Relaxed point defects in Zn2Ti3O8 (P4332)

Each is one defect in a periodic cell, named by the atoms that it adds and removes. Nearby atoms may have rearranged, and its site needn't be the most stable one. Unless it was free, the lattice is the bulk crystal's, which may come from another functional.

One interstitial C atom (CO64Ti24Zn16, charge +3, atomic moments summing to 0.9 μB), loosely relaxed in HSE06:
105
Lattice="8.3751 8.3751 0 8.3751 0 -8.3751 0 8.3751 -8.3751" pbc="T T T"
Zn 14.599 14.724 -14.699
Zn 10.446 10.526 -14.593
O 13.473 13.406 -13.788
Ti 7.409 9.419 -13.701
Ti 11.505 13.69 -13.561
O 11.715 11.615 -13.507
O 7.203 7.47 -13.444
O 9.238 9.561 -13.435
Ti 13.732 11.635 -13.403
Zn 8.418 12.504 -12.521
O 11.353 9.594 -11.676
O 11.366 13.43 -11.714
Ti 7.33 7.219 -11.622
O 7.472 9.278 -11.635
O 13.461 11.441 -11.603
Ti 9.504 9.319 -11.524
Ti 11.543 11.516 -11.473
O 7.458 5.397 -11.363
O 5.379 7.432 -11.376
O 9.275 7.499 -11.375
O 9.553 11.396 -11.33
Zn 6.119 10.193 -10.652
Zn 10.364 14.567 -10.453
Zn 10.408 6.222 -10.44
Zn 14.701 10.442 -10.432
O 7.173 7.19 -9.551
Ti 5.101 7.269 -9.559
O 9.346 9.605 -9.568
O 11.446 11.607 -9.576
O 7.497 3.303 -9.542
Ti 13.448 7.385 -9.541
Ti 7.241 5.135 -9.421
Ti 7.238 13.744 -9.383
Ti 9.434 3.043 -9.318
O 9.296 5.089 -9.283
O 5.406 5.342 -9.328
O 3.267 7.134 -9.314
O 11.652 7.22 -9.297
O 5.288 9.199 -9.26
O 13.719 9.282 -9.253
Ti 9.637 11.404 -9.271
O 9.212 13.347 -9.33
O 7.253 11.475 -9.067
Zn 8.422 8.272 -8.558
Zn 12.487 4.343 -8.447
Zn 4.19 4.251 -8.291
C 6.745 10.973 -7.998
O 9.526 3.285 -7.496
O 7.494 5.351 -7.475
O 1.173 7.104 -7.504
O 5.037 7.357 -7.472
O 13.457 7.458 -7.494
O 5.624 11.429 -7.521
O 9.577 11.639 -7.457
O 7.477 13.746 -7.477
O 9.57 7.199 -7.444
Ti 3.017 7.369 -7.365
Ti 5.021 9.331 -7.391
Ti 13.61 9.509 -7.398
O 7.241 9.902 -7.448
Ti 11.415 7.43 -7.321
O 7.181 0.916 -7.158
O 5.116 2.963 -7.17
Ti 9.315 5.226 -7.247
O 2.972 5.329 -7.181
O 11.383 5.353 -7.213
O 3.09 9.207 -7.187
O 11.659 9.249 -7.191
Ti 9.332 13.589 -7.189
Zn 6.232 6.287 -6.339
Zn 10.549 10.505 -6.194
O 5.372 1.177 -5.361
O 1.184 5.124 -5.383
O 9.578 5.074 -5.408
O 11.642 7.138 -5.393
O 3.273 7.156 -5.385
O 5.377 9.649 -5.443
O 5.095 5.07 -5.346
Ti 5.331 3.237 -5.229
O 7.179 7.556 -5.15
O 7.159 2.989 -5.094
O 3.287 3.279 -5.078
Ti 3.159 5.342 -5.14
Ti 7.436 9.498 -5.138
O 9.241 9.54 -5.105
O 7.194 11.409 -5.059
Zn 4.229 8.436 -4.269
Zn 12.606 8.388 -4.26
Zn 0.102 4.169 -4.091
O 2.995 1.165 -3.27
O 5.071 3.041 -3.27
O 3.017 5.084 -3.297
Ti 7.31 7.191 -3.323
O 7.432 9.316 -3.296
Ti 3.228 3.166 -3.053
Ti 9.58 9.312 -3.108
O 1.206 2.973 -3.004
O 7.424 5.383 -2.986
O 5.403 7.491 -3.003
O 9.226 7.478 -3.047
O 0.924 1.195 -1.21
O 3.013 3.245 -1.198
O 7.219 7.21 -1.198
O 5.41 5.428 -0.972
Zn 8.367 8.366 -0.007

One interstitial C atom (CO64Ti24Zn16, charge +2), loosely relaxed in HSE06:
105
Lattice="8.3751 8.3751 0 8.3751 0 -8.3751 0 8.3751 -8.3751" pbc="T T T"
Zn 16.66 16.559 -16.624
Zn 14.58 14.7 -14.694
Zn 10.274 10.772 -14.511
O 13.449 13.409 -13.782
Ti 7.382 9.426 -13.658
Ti 13.639 11.583 -13.648
O 7.215 7.458 -13.474
O 11.613 11.672 -13.477
Ti 11.512 13.741 -13.507
O 9.206 9.584 -13.422
Zn 8.398 12.549 -12.491
Ti 7.363 7.19 -11.657
O 11.336 9.552 -11.673
O 13.426 11.353 -11.707
O 11.396 13.452 -11.688
O 7.44 9.236 -11.647
Ti 9.503 9.328 -11.524
O 7.47 5.364 -11.382
O 5.385 7.378 -11.405
O 9.288 7.483 -11.432
O 9.549 11.389 -11.39
Ti 11.593 11.503 -11.437
Zn 6.349 10.42 -10.55
Zn 14.701 10.453 -10.532
Zn 10.365 14.566 -10.465
Zn 10.452 6.306 -10.426
O 7.189 7.164 -9.603
Ti 5.144 7.282 -9.6
O 9.267 9.592 -9.593
O 11.352 11.608 -9.603
O 7.442 11.686 -9.563
O 7.51 3.308 -9.544
Ti 13.517 7.366 -9.5
Ti 7.198 5.186 -9.421
Ti 9.407 11.421 -9.361
Ti 7.215 13.506 -9.435
Ti 9.385 3.311 -9.254
O 9.294 5.181 -9.293
O 5.402 5.311 -9.338
O 3.362 6.956 -9.337
O 11.69 7.241 -9.273
O 5.41 9.219 -9.332
O 13.759 9.316 -9.25
O 9.254 13.452 -9.275
Zn 8.323 8.324 -8.479
Zn 12.556 12.502 -8.389
Zn 12.515 4.291 -8.287
O 3.272 9.041 -7.802
C 2.214 9.747 -7.783
O 7.445 5.501 -7.495
O 9.598 7.297 -7.45
O 5.1 7.449 -7.486
O 13.483 7.487 -7.463
Ti 5.35 9.469 -7.519
O 9.493 11.622 -7.511
O 7.462 13.724 -7.463
O 9.28 3.54 -7.441
O 1.281 7.076 -7.449
Ti 3.135 7.051 -7.389
Ti 13.637 9.527 -7.418
Ti 11.439 7.457 -7.325
O 5.136 2.987 -7.152
O 3.021 5.213 -7.194
O 11.329 5.407 -7.17
O 7.194 9.308 -7.2
O 11.693 9.283 -7.21
O 5.025 11.265 -7.226
Ti 9.257 13.529 -7.22
O 7.191 0.929 -7.134
Ti 9.261 5.4 -7.14
Zn 6.188 6.331 -6.265
Zn 10.554 10.55 -6.301
O 5.368 1.201 -5.351
O 1.176 5.03 -5.383
O 3.281 7.103 -5.446
O 11.653 7.19 -5.372
O 5.335 9.5 -5.443
O 5.062 5.065 -5.304
O 9.535 5.219 -5.328
Ti 7.318 9.403 -5.326
Ti 5.32 3.239 -5.214
O 9.265 9.505 -5.204
O 7.143 3.015 -5.053
Ti 3.102 5.264 -5.062
O 7.115 11.329 -5.128
O 3.254 3.257 -5.048
O 7.186 7.496 -5.04
Zn 4.194 8.381 -4.255
Zn 4.266 0.045 -4.232
Zn 8.396 12.434 -4.114
Ti 9.552 9.338 -3.422
O 2.976 5.066 -3.262
O 7.518 9.335 -3.282
O 3.005 1.175 -3.244
O 5.048 3.027 -3.238
Ti 7.332 7.285 -3.181
Ti 3.246 3.103 -2.982
O 7.458 5.451 -2.979
O 5.392 7.505 -2.963
O 1.138 2.856 -2.908
O 9.284 7.572 -2.938
O 2.969 3.342 -1.168
O 7.202 7.228 -1.161
O 5.392 5.411 -0.91
O 1.388 1.251 -0.413

One interstitial C atom (CO64Ti24Zn16, charge +1, atomic moments summing to 0.8 μB), loosely relaxed in HSE06:
105
Lattice="8.3751 8.3751 0 8.3751 0 -8.3751 0 8.3751 -8.3751" pbc="T T T"
Zn 16.596 16.59 -16.588
Zn 14.591 14.681 -14.679
Zn 10.382 10.591 -14.528
O 13.459 13.403 -13.734
Ti 7.364 9.427 -13.63
Ti 13.645 11.577 -13.617
O 11.636 11.62 -13.461
Ti 11.511 13.715 -13.49
O 7.144 7.454 -13.403
O 9.216 9.521 -13.434
Zn 4.317 8.384 -12.63
Zn 8.388 4.117 -12.469
Zn 8.428 12.533 -12.496
O 13.434 11.334 -11.67
O 11.404 13.433 -11.657
Ti 7.325 7.205 -11.577
O 7.437 9.259 -11.622
O 11.341 9.531 -11.648
Ti 9.511 9.304 -11.515
O 9.257 7.471 -11.377
O 9.559 11.363 -11.381
Ti 11.6 11.488 -11.409
O 7.434 5.376 -11.326
O 5.351 7.405 -11.32
Zn 6.301 10.443 -10.551
Zn 14.709 10.434 -10.493
Zn 10.426 6.251 -10.383
Zn 10.389 14.568 -10.429
O 9.293 9.575 -9.579
O 11.362 11.613 -9.582
O 7.454 11.672 -9.563
O 7.517 3.28 -9.529
O 7.166 7.185 -9.526
Ti 5.12 7.31 -9.512
Ti 13.521 7.351 -9.492
Ti 7.239 5.131 -9.366
Ti 7.226 13.502 -9.421
Ti 9.466 3.146 -9.328
O 3.288 7.105 -9.253
O 11.693 7.221 -9.264
O 5.355 9.275 -9.295
Ti 9.408 11.405 -9.346
O 9.262 13.446 -9.257
O 9.266 5.16 -9.245
O 5.401 5.384 -9.235
O 13.754 9.295 -9.232
C 1.498 9.267 -8.501
Zn 8.386 8.292 -8.449
Zn 12.539 4.278 -8.288
Zn 12.518 12.57 -8.348
O 2.542 9.243 -7.636
O 13.486 7.465 -7.452
Ti 5.483 9.511 -7.478
O 9.53 11.586 -7.503
O 9.591 3.418 -7.42
O 7.471 5.409 -7.429
O 9.613 7.222 -7.42
O 5.008 7.604 -7.426
Ti 13.599 9.531 -7.395
O 7.431 13.648 -7.45
O 1.14 6.996 -7.299
Ti 2.956 7.227 -7.323
Ti 11.441 7.413 -7.309
O 5.128 2.998 -7.176
O 2.993 5.323 -7.2
Ti 9.315 5.265 -7.179
O 11.391 5.402 -7.151
O 7.269 9.345 -7.185
O 11.682 9.254 -7.173
O 5.033 11.287 -7.194
Ti 9.246 13.487 -7.183
O 7.113 0.909 -7.076
Zn 6.205 6.4 -6.314
Zn 10.572 10.534 -6.248
O 1.182 5.034 -5.365
O 5.083 5.128 -5.36
O 3.237 7.196 -5.429
O 5.354 9.52 -5.431
O 5.359 1.245 -5.333
O 9.574 5.167 -5.337
O 11.665 7.157 -5.347
Ti 5.35 3.293 -5.244
Ti 7.395 9.441 -5.238
O 9.266 9.52 -5.178
O 7.175 3.018 -5.084
O 3.297 3.349 -5.126
Ti 3.126 5.321 -5.122
O 7.129 11.349 -5.091
O 7.193 7.516 -5.03
Zn 4.242 8.396 -4.229
O 3.065 1.259 -3.477
O 5.088 3.098 -3.293
O 3.01 5.153 -3.314
O 7.547 9.333 -3.259
Ti 9.655 9.346 -3.343
Ti 7.369 7.267 -3.18
Ti 3.262 3.204 -3.052
O 1.205 2.954 -3.047
O 7.485 5.437 -2.983
O 5.42 7.504 -2.954
O 9.322 7.544 -2.996
O 1.774 1.23 -1.324
O 3.061 3.453 -1.261
O 7.214 7.204 -1.148
O 5.408 5.405 -0.922

One interstitial C atom (CO64Ti24Zn16), loosely relaxed in HSE06:
105
Lattice="8.3751 8.3751 0 8.3751 0 -8.3751 0 8.3751 -8.3751" pbc="T T T"
Zn 14.579 14.71 -14.707
Zn 10.508 10.544 -14.63
Ti 7.398 9.45 -13.708
O 13.457 13.45 -13.731
Ti 13.693 11.617 -13.598
O 7.171 7.484 -13.469
O 9.225 9.592 -13.518
O 11.642 11.67 -13.47
Ti 11.507 13.718 -13.517
Zn 4.284 8.398 -12.6
Zn 8.418 12.537 -12.535
O 7.428 9.286 -11.705
O 11.34 9.596 -11.661
O 13.417 11.416 -11.652
O 11.39 13.488 -11.686
Ti 7.335 7.227 -11.644
Ti 9.493 9.336 -11.551
O 9.27 7.49 -11.464
O 7.445 5.396 -11.395
O 5.379 7.436 -11.356
O 9.547 11.419 -11.387
Ti 11.576 11.53 -11.423
Zn 10.404 6.266 -10.454
Zn 6.33 10.431 -10.547
Zn 14.681 10.456 -10.517
Zn 10.426 14.642 -10.439
O 9.199 9.551 -9.727
O 7.466 3.327 -9.554
O 7.197 7.195 -9.583
O 11.33 11.667 -9.559
Ti 5.152 7.337 -9.521
Ti 13.518 7.339 -9.53
O 7.445 11.691 -9.535
Ti 7.231 13.524 -9.467
Ti 9.412 3.1 -9.355
Ti 7.229 5.169 -9.449
O 9.283 5.123 -9.306
O 5.396 5.384 -9.293
O 3.317 7.223 -9.297
O 11.673 7.21 -9.3
O 5.363 9.296 -9.273
O 13.718 9.294 -9.271
Ti 9.41 11.449 -9.347
O 9.246 13.581 -9.313
Zn 8.34 8.35 -8.454
Zn 16.669 8.377 -8.451
Zn 12.53 4.244 -8.34
Zn 4.13 4.26 -8.318
O 9.474 10.572 -7.55
O 9.545 3.315 -7.518
O 7.495 5.389 -7.485
O 9.597 7.201 -7.476
O 1.218 7.308 -7.477
O 5.091 7.487 -7.489
O 13.487 7.457 -7.503
O 7.452 13.732 -7.479
Ti 11.44 7.379 -7.368
Ti 5.242 9.54 -7.44
Ti 13.623 9.529 -7.432
Ti 3.058 7.469 -7.341
Ti 9.269 13.766 -7.287
O 7.168 0.947 -7.181
O 5.1 2.99 -7.201
O 2.919 5.349 -7.212
Ti 9.32 5.26 -7.249
O 11.386 5.374 -7.201
O 11.705 9.216 -7.19
O 3.286 9.293 -7.231
O 7.158 9.27 -7.162
O 5.116 11.37 -7.188
C 9.299 11.726 -7.189
Zn 6.219 6.349 -6.346
Zn 10.82 10.115 -5.771
O 5.347 1.209 -5.385
O 5.084 5.092 -5.398
O 9.56 5.135 -5.414
O 3.302 7.199 -5.427
O 11.65 7.173 -5.386
O 5.35 9.581 -5.373
Ti 5.321 3.297 -5.257
O 1.18 5.385 -5.325
Ti 7.369 9.419 -5.323
Ti 3.039 5.373 -5.156
O 7.148 3.03 -5.123
O 3.252 3.345 -5.114
O 7.169 7.48 -5.063
O 7.154 11.383 -5.102
O 9.189 9.49 -5.049
Zn 0.085 4.183 -4.222
Zn 4.219 8.442 -4.238
O 2.944 1.22 -3.409
O 5.056 3.032 -3.297
O 3.04 5.117 -3.3
O 7.438 9.294 -3.258
Ti 7.304 7.252 -3.232
Ti 3.231 3.2 -3.051
Ti 9.472 9.345 -3.108
O 1.181 3.042 -3.022
O 7.423 5.409 -3.02
O 5.361 7.468 -2.99
O 9.258 7.516 -3.013
O 0.917 1.248 -1.196
O 3.001 3.277 -1.222
O 7.173 7.209 -1.194
O 5.391 5.388 -0.953

One interstitial C atom (CO64Ti24Zn16, charge -1, atomic moments summing to 0.8 μB), loosely relaxed in HSE06:
105
Lattice="8.3751 8.3751 0 8.3751 0 -8.3751 0 8.3751 -8.3751" pbc="T T T"
Zn 14.639 14.693 -14.691
Zn 10.52 10.486 -14.601
O 13.489 13.422 -13.754
Ti 7.417 9.422 -13.704
Ti 13.714 11.6 -13.634
O 11.676 11.617 -13.476
Ti 11.519 13.663 -13.514
O 7.213 7.448 -13.419
O 9.273 9.547 -13.437
Zn 8.423 12.489 -12.489
O 11.372 9.566 -11.662
O 13.465 11.441 -11.694
O 11.399 13.437 -11.672
Ti 7.355 7.248 -11.599
O 7.497 9.271 -11.613
Ti 9.535 9.324 -11.518
O 7.494 5.408 -11.369
O 9.309 7.488 -11.382
O 9.578 11.366 -11.366
Ti 11.634 11.505 -11.419
O 5.397 7.442 -11.338
Zn 14.859 10.528 -10.688
Zn 6.343 10.419 -10.512
Zn 10.424 6.207 -10.418
Zn 10.442 14.591 -10.424
O 7.547 3.352 -9.596
O 7.499 11.674 -9.553
O 11.382 11.675 -9.591
O 7.216 7.185 -9.542
Ti 5.161 7.312 -9.511
Ti 13.513 7.287 -9.48
O 9.338 9.579 -9.542
Ti 7.271 5.161 -9.411
Ti 7.255 13.519 -9.422
Ti 9.451 3.049 -9.335
O 9.308 5.093 -9.25
O 5.424 5.366 -9.292
O 3.328 7.188 -9.282
O 5.374 9.267 -9.257
C 14.048 9.481 -9.273
Ti 9.44 11.413 -9.331
O 9.303 13.47 -9.28
O 11.632 7.036 -9.185
O 12.767 9.315 -9.208
Zn 8.375 8.311 -8.411
Zn 4.172 4.217 -8.315
Zn 12.51 4.239 -8.323
O 9.546 3.239 -7.495
O 7.486 5.313 -7.457
O 1.237 7.183 -7.47
O 5.115 7.455 -7.464
O 9.565 11.665 -7.494
O 7.519 13.731 -7.462
O 9.549 7.128 -7.391
O 13.477 7.435 -7.446
Ti 5.253 9.499 -7.425
Ti 3.066 7.408 -7.329
Ti 11.393 7.377 -7.307
Ti 13.541 9.437 -7.346
Ti 9.323 5.19 -7.205
O 3.026 5.371 -7.188
O 3.301 9.243 -7.205
O 7.205 9.284 -7.18
O 5.12 11.334 -7.204
Ti 9.353 13.612 -7.245
O 7.268 0.865 -7.102
O 5.062 2.959 -7.136
O 11.358 5.306 -7.142
O 11.537 9.149 -6.997
Zn 6.246 6.312 -6.326
Zn 10.508 10.548 -6.209
O 1.209 5.11 -5.404
O 9.561 5.063 -5.374
O 3.288 7.166 -5.376
O 5.397 9.547 -5.379
O 5.405 1.178 -5.307
O 5.103 5.071 -5.343
O 11.665 7.093 -5.319
Ti 7.453 9.403 -5.345
Ti 5.336 3.227 -5.248
O 7.17 3.004 -5.107
O 3.285 3.289 -5.078
Ti 3.158 5.33 -5.135
O 7.209 7.452 -5.073
O 9.274 9.538 -5.099
O 7.185 11.359 -5.102
Zn 4.239 0.023 -4.234
Zn 4.268 8.417 -4.227
Zn 0.071 4.146 -4.146
O 3.001 1.184 -3.268
O 5.082 3.018 -3.267
O 3.029 5.093 -3.307
O 7.532 9.256 -3.338
Ti 7.33 7.229 -3.23
Ti 3.255 3.131 -3.055
Ti 9.54 9.306 -3.15
O 1.208 2.994 -3.019
O 7.461 5.393 -3.001
O 5.396 7.46 -2.958
O 9.303 7.475 -3.016
O 0.935 1.208 -1.209
O 3.012 3.269 -1.216
O 7.23 7.159 -1.189
O 5.427 5.332 -0.905
Zn 8.33 8.339 -0.062

One interstitial C atom (CO64Ti24Zn16, charge -2), loosely relaxed in HSE06:
105
Lattice="8.3751 8.3751 0 8.3751 0 -8.3751 0 8.3751 -8.3751" pbc="T T T"
Zn 14.636 14.686 -14.685
Zn 10.515 10.493 -14.598
Ti 7.402 9.424 -13.71
O 13.49 13.419 -13.733
Ti 13.707 11.597 -13.621
O 11.677 11.609 -13.465
Ti 11.517 13.675 -13.505
O 7.214 7.45 -13.417
O 9.268 9.553 -13.434
Zn 8.428 12.479 -12.486
O 11.37 9.553 -11.666
O 13.473 11.422 -11.681
O 11.403 13.426 -11.659
Ti 7.354 7.257 -11.598
O 7.494 9.274 -11.609
Ti 9.535 9.323 -11.521
O 7.492 5.416 -11.37
O 9.308 7.485 -11.385
O 9.585 11.359 -11.365
Ti 11.643 11.496 -11.409
O 5.394 7.454 -11.337
Zn 14.823 10.498 -10.601
Zn 6.344 10.43 -10.509
Zn 10.43 6.207 -10.421
Zn 10.434 14.593 -10.429
O 7.556 3.368 -9.595
O 7.511 11.672 -9.559
O 11.385 11.665 -9.588
O 7.215 7.195 -9.539
Ti 5.16 7.319 -9.511
Ti 13.541 7.425 -9.479
O 9.336 9.576 -9.544
Ti 7.275 5.166 -9.408
Ti 7.22 13.538 -9.426
Ti 9.453 3.061 -9.331
O 5.423 5.374 -9.295
O 3.326 7.194 -9.287
O 5.37 9.274 -9.258
C 14.105 9.329 -9.267
Ti 9.429 11.417 -9.33
O 9.319 13.463 -9.277
O 9.307 5.102 -9.245
O 11.612 6.988 -9.163
O 12.729 9.206 -9.208
Zn 8.384 8.312 -8.399
Zn 4.175 4.215 -8.323
Zn 12.509 4.266 -8.328
O 9.548 3.243 -7.495
O 7.483 5.316 -7.456
O 1.235 7.19 -7.479
O 5.114 7.46 -7.464
O 9.563 11.661 -7.491
O 7.521 13.733 -7.456
O 9.545 7.124 -7.374
O 13.465 7.418 -7.401
Ti 13.547 9.445 -7.416
Ti 5.253 9.508 -7.423
Ti 3.06 7.413 -7.332
Ti 11.428 7.377 -7.345
Ti 9.35 13.612 -7.263
Ti 9.327 5.218 -7.196
O 3.029 5.377 -7.194
O 3.297 9.249 -7.205
O 7.202 9.296 -7.183
O 5.109 11.338 -7.198
O 7.286 0.879 -7.104
O 5.061 2.977 -7.129
O 11.358 5.298 -7.123
O 11.539 9.147 -6.986
Zn 6.243 6.316 -6.325
Zn 10.517 10.546 -6.214
O 1.208 5.109 -5.413
O 9.558 5.062 -5.365
O 3.278 7.17 -5.381
O 5.395 9.545 -5.381
O 5.409 1.186 -5.313
Ti 5.334 3.223 -5.259
O 5.099 5.077 -5.343
O 11.655 7.089 -5.293
Ti 7.454 9.41 -5.339
O 7.169 3.007 -5.108
O 3.283 3.292 -5.079
Ti 3.157 5.331 -5.141
O 7.232 7.459 -5.095
O 9.271 9.555 -5.1
O 7.18 11.367 -5.108
Zn 4.235 0.037 -4.25
Zn 4.276 8.408 -4.223
Zn 0.067 4.149 -4.149
O 2.995 1.191 -3.271
O 5.076 3.019 -3.266
O 3.023 5.094 -3.316
O 7.524 9.262 -3.341
Ti 7.315 7.216 -3.245
Ti 3.25 3.131 -3.057
Ti 9.526 9.309 -3.148
O 1.205 3.006 -3.02
O 7.463 5.384 -3.019
O 5.414 7.411 -3.007
O 9.318 7.483 -3.032
O 0.936 1.216 -1.211
O 3.013 3.277 -1.216
O 7.275 7.135 -1.212
O 5.441 5.322 -0.895
Zn 8.31 8.347 -0.081

One interstitial Co atom (CoO64Ti24Zn16, charge +3), loosely relaxed in r2SCAN:
105
Lattice="8.3751 8.3751 0 8.3751 0 -8.3751 0 8.3751 -8.3751" pbc="T T T"
Zn 14.591 14.699 -14.706
Zn 10.478 10.537 -14.595
Ti 7.422 9.418 -13.715
O 13.473 13.464 -13.703
O 7.209 7.457 -13.478
O 9.279 9.544 -13.461
O 11.698 11.631 -13.493
Ti 13.663 11.637 -13.542
Ti 11.5 13.743 -13.511
Zn 8.434 12.498 -12.549
O 13.506 11.418 -11.65
O 11.388 13.44 -11.653
Ti 7.327 7.214 -11.632
O 7.474 9.284 -11.643
O 11.377 9.591 -11.644
Ti 9.516 9.292 -11.53
O 7.446 5.367 -11.39
O 5.364 7.437 -11.382
O 9.289 7.465 -11.406
Ti 11.629 11.515 -11.403
O 9.538 11.404 -11.335
Zn 6.331 10.407 -10.513
Zn 14.722 10.408 -10.48
Zn 10.41 6.224 -10.413
Zn 10.408 14.596 -10.409
O 7.178 7.201 -9.562
Ti 5.136 7.312 -9.556
O 9.323 9.57 -9.558
O 7.47 3.287 -9.538
Ti 13.475 7.344 -9.519
O 11.38 11.611 -9.524
Ti 7.204 13.554 -9.485
Ti 7.234 5.131 -9.428
Ti 9.491 11.397 -9.37
Ti 9.425 3.047 -9.317
O 9.281 5.095 -9.282
O 5.375 5.382 -9.304
O 3.277 7.2 -9.252
O 11.649 7.218 -9.289
O 5.332 9.286 -9.275
O 13.73 9.273 -9.282
O 7.397 11.594 -9.278
O 9.262 13.45 -9.262
Zn 8.323 8.33 -8.443
Zn 4.176 4.248 -8.31
Zn 12.516 4.257 -8.322
O 9.535 3.284 -7.474
O 7.473 5.35 -7.471
O 13.47 7.455 -7.475
O 1.149 7.195 -7.425
O 9.553 7.203 -7.444
O 5.116 7.512 -7.443
Ti 5.167 9.476 -7.448
Ti 13.603 9.525 -7.424
O 9.273 11.582 -7.409
O 7.409 13.472 -7.402
Ti 3.028 7.444 -7.327
Ti 11.401 7.443 -7.328
O 5.371 11.435 -7.257
Co 7.321 11.523 -7.327
O 7.186 0.933 -7.182
O 5.118 2.993 -7.187
Ti 9.316 5.24 -7.233
O 2.956 5.349 -7.216
O 11.386 5.374 -7.179
O 3.274 9.321 -7.23
O 11.641 9.29 -7.212
O 7.259 9.569 -7.248
Ti 9.371 13.68 -7.21
Zn 6.218 6.291 -6.349
Zn 10.51 10.52 -6.219
O 5.375 1.189 -5.377
O 1.181 5.137 -5.383
O 5.084 5.093 -5.357
O 9.569 5.114 -5.375
O 3.268 7.19 -5.404
O 11.625 7.195 -5.365
O 5.392 9.581 -5.393
O 7.248 11.443 -5.376
Ti 7.446 9.351 -5.283
Ti 5.337 3.236 -5.23
O 7.18 3 -5.119
O 3.266 3.287 -5.097
Ti 3.154 5.33 -5.104
O 7.227 7.461 -5.133
O 9.274 9.517 -5.1
Zn 4.247 0.062 -4.248
Zn 4.247 8.435 -4.248
Zn 0.066 4.136 -4.143
O 3.005 1.179 -3.25
O 5.101 3.025 -3.268
O 3.031 5.103 -3.277
Ti 7.327 7.212 -3.253
O 7.44 9.305 -3.323
Ti 9.553 9.324 -3.127
O 1.186 2.991 -3.013
Ti 3.254 3.142 -3.026
O 7.421 5.337 -3.004
O 5.401 7.454 -3.002
O 9.251 7.464 -3.012
O 0.926 1.189 -1.196
O 3.013 3.261 -1.179
O 7.213 7.145 -1.163
O 5.378 5.37 -0.953
Zn 8.308 8.363 -0.062

One interstitial Co atom (CoO64Ti24Zn16, charge +1, atomic moments summing to 2 μB), loosely relaxed in r2SCAN:
105
Lattice="8.3751 8.3751 0 8.3751 0 -8.3751 0 8.3751 -8.3751" pbc="T T T"
Zn 14.579 14.744 -14.687
Zn 10.512 10.533 -14.593
Ti 7.436 9.427 -13.707
O 13.474 13.479 -13.706
Ti 13.691 11.638 -13.568
O 7.215 7.472 -13.462
O 9.287 9.543 -13.466
O 11.679 11.654 -13.479
Ti 11.51 13.728 -13.498
Zn 8.435 12.506 -12.508
O 7.483 9.282 -11.652
Ti 7.334 7.226 -11.616
O 11.386 9.574 -11.635
O 13.49 11.415 -11.648
O 11.391 13.465 -11.646
Ti 9.536 9.308 -11.518
O 7.446 5.377 -11.374
O 5.372 7.448 -11.37
O 9.292 7.467 -11.398
O 9.568 11.382 -11.361
Ti 11.622 11.521 -11.392
Zn 6.32 10.392 -10.55
Zn 14.716 10.416 -10.505
Zn 10.415 6.228 -10.406
Zn 10.405 14.594 -10.397
O 7.185 7.192 -9.559
O 9.318 9.556 -9.557
O 7.468 3.287 -9.533
Ti 5.13 7.322 -9.529
Ti 13.494 7.342 -9.525
O 7.426 11.619 -9.489
O 11.387 11.633 -9.544
Ti 7.229 5.132 -9.414
Ti 7.21 13.541 -9.424
Ti 9.423 3.044 -9.31
O 9.283 5.098 -9.274
O 5.377 5.376 -9.294
O 3.28 7.204 -9.267
O 11.653 7.22 -9.281
O 5.343 9.287 -9.282
O 13.73 9.29 -9.277
Ti 9.434 11.398 -9.338
O 9.264 13.453 -9.253
Zn 8.327 8.308 -8.435
Zn 4.145 4.248 -8.306
Zn 12.499 4.258 -8.319
O 9.54 3.282 -7.464
O 7.474 5.355 -7.459
O 5.112 7.494 -7.455
O 13.468 7.475 -7.472
O 1.182 7.204 -7.433
O 9.563 7.196 -7.435
Ti 5.208 9.509 -7.442
Ti 13.615 9.531 -7.425
Co 7.395 11.585 -7.391
O 9.495 11.617 -7.42
O 7.433 13.685 -7.417
Ti 3.033 7.443 -7.32
Ti 11.412 7.44 -7.323
O 7.193 0.935 -7.179
O 5.12 3.003 -7.183
Ti 9.319 5.237 -7.218
O 2.997 5.382 -7.185
O 11.379 5.379 -7.175
O 3.284 9.308 -7.216
O 11.658 9.285 -7.206
O 7.24 9.42 -7.22
O 5.232 11.421 -7.229
Ti 9.356 13.632 -7.2
Zn 6.228 6.327 -6.334
Zn 10.557 10.513 -6.194
O 5.379 1.194 -5.369
O 1.193 5.133 -5.358
O 9.563 5.116 -5.367
O 3.271 7.202 -5.376
O 11.636 7.193 -5.362
O 5.396 9.585 -5.387
O 5.101 5.102 -5.344
Ti 7.451 9.393 -5.307
Ti 5.343 3.25 -5.228
O 7.229 11.426 -5.222
O 7.19 3.007 -5.108
O 3.287 3.299 -5.083
Ti 3.153 5.35 -5.109
O 7.223 7.472 -5.106
O 9.291 9.531 -5.089
Zn 4.249 0.063 -4.239
Zn 4.259 8.448 -4.247
Zn 0.067 4.141 -4.114
O 3.004 1.187 -3.251
O 5.095 3.032 -3.273
O 3.034 5.107 -3.269
O 7.465 9.302 -3.294
Ti 7.331 7.218 -3.24
Ti 9.538 9.321 -3.124
O 1.192 3 -2.994
Ti 3.249 3.148 -3.026
O 7.444 5.371 -3.003
O 5.384 7.457 -3
O 9.277 7.47 -3.005
O 0.928 1.192 -1.179
O 3.006 3.262 -1.178
O 7.194 7.186 -1.181
O 5.369 5.382 -0.934
Zn 8.316 8.335 -0.05
